Relaxed surfaces of LiZn2GaS4 (I-42m)

Miller indices refer to the conventional cell with roughly a = 5.4 Å, c = 10.6 Å. A slab's termination, or an adsorbate's site, needn't be the most stable one. Unless it was free, the lattice is the bulk crystal's, which may come from another functional.

A (110) slab (3 Ga, 3 Li, 12 S and 6 Zn atoms), relaxed in r2SCAN+rVV10 with the first 8 atoms held:
24
Lattice="6.5196 0 0 -1.9935 6.2074 0 0 0 23.7243" pbc="T T F"
Ga 0 0 10.871
S 2.158 0.728 10.871
Li 2.263 3.104 10.871
S 4.493 3.931 10.871
S 5.457 0.774 12.73
Zn 3.26 0 12.792
Zn -0.997 3.104 12.792
S 1.201 3.878 12.853
S 2.296 0.771 6.932
S 4.494 3.786 6.932
Li -1.919 6.153 7.138
Ga 2.596 2.861 7.46
Zn 3.237 0.013 8.907
Zn 5.503 3.122 8.907
S 1.193 3.884 8.869
S 5.442 0.786 9.026
S 2.186 0.824 14.693
Ga 2.263 3.104 14.736
S 4.41 3.875 14.693
Li 6.456 0.047 14.893
Zn -0.795 2.814 16.228
Zn 1.604 6.104 16.228
S 1.235 3.853 16.616
S 5.48 0.758 16.972

A (102) slab (6 Ga, 6 Li, 24 S and 12 Zn atoms), relaxed in r2SCAN+rVV10:
48
Lattice="5.4322 0 0 0 15.134 0 0 0 23.5782" pbc="T T F"
S 4.203 7.562 6.806
S 3.901 11.318 6.77
S 4.169 3.601 7.006
S 4.038 14.985 7.043
Li 2.894 5.637 7.109
Zn 3.025 9.306 7.44
Zn 2.993 1.816 7.608
Ga 2.975 13.103 7.557
Li 5.345 11.176 8.736
Zn 5.3 7.397 8.767
Ga 5.362 3.719 8.895
S 1.287 5.532 8.928
S 1.247 1.804 9.026
S 1.322 9.296 8.971
S 1.304 13.123 9.016
Zn 5.398 15.035 8.966
S 4.089 3.653 10.807
Zn 2.653 5.499 10.824
S 3.979 7.425 10.751
Ga 2.642 9.253 10.82
S 3.966 11.139 10.775
S 4.056 14.916 10.883
Li 2.673 1.747 10.955
Zn 2.653 13.054 10.972
Li 5.389 7.306 12.624
Zn 5.369 11.132 12.606
S 1.34 9.271 12.695
S 1.263 1.627 12.827
Zn 5.369 3.554 12.755
S 1.373 5.399 12.771
S 1.25 13.047 12.803
Ga 5.358 14.933 12.758
S 3.963 7.248 14.553
Zn 2.682 9.151 14.613
S 4.02 11.063 14.562
S 4.038 14.891 14.607
S 4.003 3.521 14.65
Ga 2.646 5.333 14.683
Zn 2.584 1.655 14.811
Li 2.629 13.01 14.842
Zn 0.277 7.236 15.97
Ga 0.259 11.083 16.022
Zn 0.309 14.88 16.139
Li 0.178 3.416 16.469
S 1.322 9.201 16.535
S 1.453 5.451 16.573
S 1.487 1.49 16.773
S 1.185 12.868 16.809

A (101) slab (6 Ga, 6 Li, 24 S and 12 Zn atoms), relaxed in r2SCAN+rVV10 with the first 18 atoms held:
48
Lattice="6.5196 0 0 -1.9935 9.8767 0 0 0 28.5447" pbc="T T F"
Li 4.257 1.037 11.858
Li 0 5.975 11.858
S 2.027 0.517 12.501
S 4.29 5.456 12.501
Zn 0.997 2.531 13.065
Zn 3.26 7.469 13.065
S 5.319 2.092 13.706
S 1.062 7.03 13.706
Ga 4.257 4.025 14.272
Ga 0 8.963 14.272
S 2.099 3.567 14.838
S 4.362 8.506 14.838
Zn 5.253 0.58 15.479
Zn 0.997 5.519 15.479
S 3.056 0.046 16.043
S 5.319 4.984 16.043
Li 1.993 2.074 16.686
Li 4.257 7.013 16.686
Li 6.336 0.124 7.208
S 0.056 4.344 7.575
S 2.19 9.285 7.571
Zn -0.974 5.983 8.65
Zn 3.361 1.146 8.714
S 3.275 5.925 8.753
S 1.083 1.051 8.902
Ga 0.06 3.077 9.363
Ga 2.303 7.87 9.354
S 0.11 7.485 9.987
S 4.413 2.582 10.064
Zn 3.212 4.537 10.616
Zn -1.044 9.389 10.69
S 1.061 3.944 11.228
S 3.286 8.86 11.187
S -0.23 1.535 17.332
S 2.027 6.462 17.345
Zn 5.314 3.552 17.918
Zn 1.019 8.467 17.865
S 3.063 3.182 18.515
S -1.196 8.099 18.518
Ga 6.279 0.2 19.197
Ga 1.922 5.08 19.179
S 2.081 9.578 19.651
S -0.184 4.511 19.779
Zn 4.949 6.293 19.821
Zn 2.601 1.468 19.9
S 0.751 0.995 21
S 3.046 5.913 20.954
Li 2.168 7.997 21.322

A (001) slab (3 Ga, 3 Li, 12 S and 6 Zn atoms), relaxed in r2SCAN+rVV10:
24
Lattice="5.4322 0 0 0 5.4322 0 0 0 29.8638" pbc="T T F"
Zn 0 2.716 8.099
S 1.571 1.299 8.268
S 3.861 4.133 8.268
Li 0 0 9.613
Ga 2.716 2.716 9.653
S 4.048 1.408 10.975
S 1.385 4.024 10.975
Zn 2.716 0 12.28
Zn 0 2.716 12.312
S 1.32 1.311 13.617
S 4.112 4.121 13.617
Ga 0 0 14.932
Li 2.716 2.716 14.932
S 4.112 1.311 16.247
S 1.32 4.121 16.247
Zn 2.716 0 17.583
Zn 0 2.716 17.551
S 1.385 1.408 18.889
S 4.048 4.024 18.889
Ga 2.716 2.716 20.211
Li 0 0 20.251
S 3.861 1.299 21.596
S 1.571 4.133 21.596
Zn 0 2.716 21.764

A (101) slab (6 Ga, 6 Li, 24 S and 12 Zn atoms), relaxed in r2SCAN+rVV10:
48
Lattice="5.4322 0 0 0 11.8538 0 0 0 28.5447" pbc="T T F"
Li 0.053 11.825 7.298
S 4.2 4.083 7.528
S 1.459 10.031 7.599
Zn 3.006 2.695 8.721
S 1.375 6.426 8.731
Zn 0.299 8.4 8.665
S 3.963 0.574 8.916
Ga 5.374 4.745 9.282
Ga 2.649 10.621 9.416
S 3.963 8.837 10.016
S 1.237 2.951 10.068
Zn 2.669 6.936 10.584
Zn 5.426 1.088 10.706
S 4.118 5.236 11.161
S 1.368 11.156 11.23
Li 2.673 3.489 11.906
Li 5.369 9.356 11.884
S 4.071 1.645 12.52
S 1.368 7.542 12.453
Zn 5.391 5.773 13.023
Zn 2.682 11.715 13.075
S 1.267 3.976 13.746
S 3.978 9.89 13.713
Ga 2.665 8.101 14.239
Ga 5.381 2.211 14.306
S 1.262 0.422 14.832
S 3.983 6.337 14.799
Zn 2.675 4.539 15.521
Zn 5.398 10.451 15.47
S 1.355 8.667 16.024
S 4.084 2.77 16.092
Li 5.389 6.823 16.638
Li 2.653 0.956 16.661
S 4.084 11.01 17.315
S 1.402 5.076 17.384
Zn 2.71 9.224 17.838
Zn 5.385 3.377 17.961
S 1.247 1.476 18.528
S 3.953 7.362 18.476
Ga 5.365 11.545 19.129
Ga 2.658 5.568 19.263
S 1.247 9.738 19.629
S 4.091 3.887 19.813
Zn 0.29 7.617 19.824
Zn 3.015 1.913 19.879
S 4.175 0.281 20.946
S 1.484 6.229 21.017
Li 2.769 10.342 21.246

A (110) slab (5 Ga, 5 Li, 20 S and 10 Zn atoms), relaxed in r2SCAN+rVV10 with the first 16 atoms held:
40
Lattice="6.5196 0 0 -1.9935 6.2074 0 0 0 31.4065" pbc="T T F"
S 5.457 0.774 12.73
Zn 3.26 0 12.792
Zn -0.997 3.104 12.792
S 1.201 3.878 12.853
Li 0 0 14.712
S 2.23 0.827 14.712
Ga 2.263 3.104 14.712
S 4.421 3.831 14.712
Zn 3.26 0 16.633
Zn -0.997 3.104 16.633
S 1.201 3.878 16.571
S 5.457 0.774 16.694
Ga 0 0 18.553
S 2.158 0.728 18.553
Li 2.263 3.104 18.553
S 4.493 3.931 18.553
S 2.307 0.761 6.925
S 4.507 3.779 6.925
Li -1.905 6.143 7.147
Ga 2.612 2.849 7.459
Zn 3.248 0 8.896
Zn -1 3.115 8.896
S 1.21 3.871 8.87
S 5.449 0.78 9.024
S 2.166 0.714 10.858
Li 2.266 3.102 10.896
S 4.508 3.927 10.858
Ga -1.991 6.206 10.873
S 5.475 0.761 20.443
Zn -0.982 3.099 20.449
Zn 1.275 6.195 20.449
S 1.22 3.864 20.544
S 2.207 0.809 22.368
Ga 2.285 3.088 22.426
S 4.431 3.859 22.368
Li 6.484 0.026 22.596
Zn -0.776 2.804 23.91
Zn 1.619 6.089 23.91
S 1.255 3.838 24.304
S 5.492 0.749 24.658

A (102) slab (9 Ga, 9 Li, 36 S and 18 Zn atoms), relaxed in r2SCAN+rVV10 with the first 24 atoms held:
72
Lattice="5.4322 0 0 0 15.134 0 0 0 29.2508" pbc="T T F"
Zn 0 3.551 12.735
Li 0 7.335 12.735
S 1.401 9.256 12.703
Zn 0 11.118 12.735
S 1.315 13.043 12.706
Ga 0 14.902 12.735
S 1.315 1.627 12.763
S 1.401 5.414 12.767
Zn 2.716 1.601 14.625
S 4.031 3.526 14.597
Ga 2.716 5.385 14.625
Zn 2.716 9.168 14.625
Li 2.716 12.952 14.625
S 4.118 14.873 14.593
S 4.031 7.244 14.654
S 4.118 11.031 14.657
S 1.401 1.514 16.548
Li 0 3.435 16.516
S 1.401 5.356 16.484
Zn 0 7.219 16.516
S 1.315 9.143 16.488
Ga 0 11.002 16.516
S 1.315 12.861 16.545
Zn 0 14.786 16.516
S 4.287 7.572 6.836
S 4.003 11.313 6.784
S 4.236 3.623 6.994
S 4.109 14.997 7.019
Li 2.967 5.661 7.128
Zn 3.099 9.313 7.457
Ga 3.058 13.106 7.523
Zn 3.066 1.83 7.582
Zn 5.366 7.411 8.811
Li 5.415 11.169 8.78
Ga 5.427 3.732 8.886
S 1.355 5.54 8.936
Zn 0.038 15.038 8.944
S 1.311 1.812 8.99
S 1.403 9.298 8.991
S 1.377 13.125 8.968
S 4.147 3.656 10.794
Zn 2.716 5.515 10.829
S 4.056 7.425 10.802
Ga 2.715 9.258 10.847
S 4.059 11.126 10.834
Li 2.745 1.745 10.898
Zn 2.741 13.032 10.9
S 4.121 14.917 10.861
Ga 2.715 1.512 18.404
S 4.056 3.344 18.449
Zn 2.716 5.255 18.422
Li 2.745 9.025 18.353
S 4.121 10.986 18.39
Zn 2.741 12.872 18.351
S 4.059 14.778 18.417
S 4.147 7.114 18.457
S 1.403 1.472 20.26
S 1.355 5.23 20.315
S 1.311 8.958 20.261
Zn 0.038 10.866 20.307
S 1.377 12.779 20.283
Zn 5.366 3.359 20.44
Ga 5.427 7.038 20.365
Li 5.415 14.735 20.471
Zn 3.066 8.94 21.669
Ga 3.058 12.798 21.728
Zn 3.099 1.456 21.794
Li 2.967 5.109 22.123
S 4.109 10.907 22.232
S 4.236 7.146 22.257
S 4.287 3.198 22.415
S 4.003 14.591 22.467
